Relaxed structures: Si0.0625Ge0.9375/Si0.78125Ge0.21875 on Si0.25Ge0.75(001)

Each layer is strained to the substrate's lattice, and an alloy is one quasirandom cell.

A superlattice of the two layers (Ge54Si42), relaxed in r2SCAN:
96
Lattice="7.9139 0 0 0 7.9139 0 0 0 33.1419" pbc="T T T"
Ge 0.023 0.004 0.709
Ge 3.933 0.004 0.695
Ge 3.96 3.951 0.671
Ge 7.91 3.952 0.678
Si 1.98 0 2.101
Ge 5.933 0.005 2.111
Ge 1.98 3.956 2.098
Ge 5.933 3.951 2.107
Ge 1.979 1.951 3.5
Ge 5.935 1.978 3.534
Ge 5.934 5.934 3.526
Ge 1.98 5.962 3.501
Ge 0.007 1.973 4.942
Ge 3.95 1.974 4.942
Ge 0.006 5.94 4.947
Ge 3.952 5.939 4.942
Ge 0.001 0.006 6.377
Ge 3.956 0 6.368
Ge 0.006 3.951 6.37
Ge 3.951 3.956 6.362
Ge 1.984 0.005 7.797
Ge 5.931 0.006 7.795
Ge 1.983 3.951 7.796
Ge 5.931 3.951 7.795
Ge 2.008 1.979 9.234
Ge 5.907 1.974 9.239
Ge 1.98 5.935 9.208
Ge 5.935 5.94 9.214
Ge 0.005 1.975 10.634
Si 3.953 1.974 10.636
Ge 0.005 5.939 10.633
Ge 3.952 5.94 10.635
Ge 3.929 0.028 12.048
Ge 3.956 3.93 12.025
Ge 0.001 3.957 12.05
Ge 0.029 0 12.067
Si 1.98 0.005 13.459
Ge 5.934 0.004 13.456
Ge 1.984 3.952 13.464
Ge 5.93 3.953 13.462
Ge 1.976 1.948 14.868
Ge 5.938 1.975 14.883
Ge 5.934 5.94 14.88
Ge 1.981 5.966 14.857
Ge 0 1.975 16.311
Ge 3.958 1.951 16.294
Ge 0.006 5.939 16.306
Ge 3.952 5.966 16.298
Si 3.963 0.003 17.694
Si 7.909 0.001 17.681
Si 0.003 3.955 17.685
Ge 3.956 3.957 17.692
Si 1.972 0.023 18.987
Si 1.952 3.935 19.027
Si 5.963 3.959 19.039
Si 5.942 7.912 19.018
Si 1.971 1.965 20.346
Si 5.944 1.972 20.353
Ge 1.97 5.95 20.359
Si 5.944 5.942 20.366
Si 3.955 1.95 21.663
Si 0.004 1.972 21.69
Si 7.893 5.943 21.723
Si 3.978 5.964 21.701
Si 3.961 0.012 23.042
Si 7.911 0.008 23.037
Ge 3.933 3.945 23.023
Si 0.022 3.951 23.019
Si 1.97 0.023 24.363
Si 5.944 0.027 24.369
Si 1.949 3.936 24.39
Ge 5.966 3.93 24.397
Si 5.968 1.945 25.742
Si 1.945 1.971 25.719
Ge 1.969 5.944 25.744
Ge 5.944 5.971 25.767
Ge 3.956 1.948 27.065
Si -0.001 1.968 27.093
Si 0.004 5.944 27.144
Si 3.952 5.965 27.115
Si 7.908 3.945 28.441
Si 0.002 0.01 28.45
Ge 3.962 3.972 28.461
Si 3.954 7.901 28.465
Si 1.973 0.025 29.773
Si 5.94 0.001 29.786
Si 1.95 3.931 29.785
Si 5.965 3.955 29.816
Si 1.973 1.976 31.123
Si 5.941 1.968 31.131
Ge 1.968 5.938 31.125
Si 5.944 5.945 31.133
Si 3.954 1.972 32.443
Si 0.003 1.968 32.455
Si 3.977 5.941 32.461
Si 7.892 5.945 32.481
